Relaxed point defects in Sc8SnGa3Ag4 (P4/mmm)

Each is one defect in a periodic cell, named by the atoms that it adds and removes. Nearby atoms may have rearranged, and its site needn't be the most stable one. Unless it was free, the lattice is the bulk crystal's, which may come from another functional.

One Ga vacancy (Ag12Ga8Sc24Sn3), relaxed in r2SCAN:
47
Lattice="6.803 -6.803 0 -6.803 0 6.8717 6.803 -13.6061 -13.7435" pbc="T T T"
Ag 6.806 -13.603 -13.721
Sc 11.873 -18.66 -12.043
Sc 8.522 -15.343 -12.031
Ga 6.832 -17.048 -10.273
Ag 10.17 -17.019 -10.296
Ga 3.421 -13.614 -10.307
Sn 6.804 -13.539 -10.304
Sc 5.082 -15.34 -8.574
Sc 8.534 -15.328 -8.568
Sc 5.077 -11.86 -8.566
Sc 8.559 -18.71 -8.546
Ag 6.813 -17.03 -6.913
Ag 6.803 -13.606 -6.872
Ga 3.402 -10.205 -6.872
Ag 3.408 -13.637 -6.842
Ag 6.793 -10.182 -6.83
Sc 5.079 -15.375 -5.165
Sc 1.731 -11.853 -5.159
Sc 5.072 -11.884 -5.175
Sc 8.524 -11.872 -5.169
Sc 1.726 -8.549 -5.178
Sc 5.047 -8.502 -5.198
Ga 6.774 -10.164 -3.47
Ga 3.402 -13.606 -3.436
Ag 3.436 -10.193 -3.447
Sn -0.001 -6.87 -3.439
Ga 3.382 -6.796 -3.437
Sc 5.084 -11.869 -1.712
Sc 1.724 -11.837 -1.707
Sc -1.731 -8.556 -1.713
Sc 1.733 -8.552 -1.701
Sc 5.071 -8.526 -1.684
Sc 1.708 -5.06 -1.717
Ag 3.395 -13.575 -0.03
Ga 3.413 -10.21 0.012
Ag -0.003 -6.806 -0.023
Ag 3.402 -6.803 0
Ag 0 -3.402 0
Ga 3.39 -3.397 -0.012
Sc 1.744 -8.526 1.692
Sc -1.722 -5.07 1.697
Sc 1.732 -5.08 1.684
Sc -1.708 -1.743 1.717
Sn 0 -6.803 3.436
Ag -3.402 -3.402 3.436
Sc -1.744 -5.08 5.18
Sc -5.081 -1.733 5.175
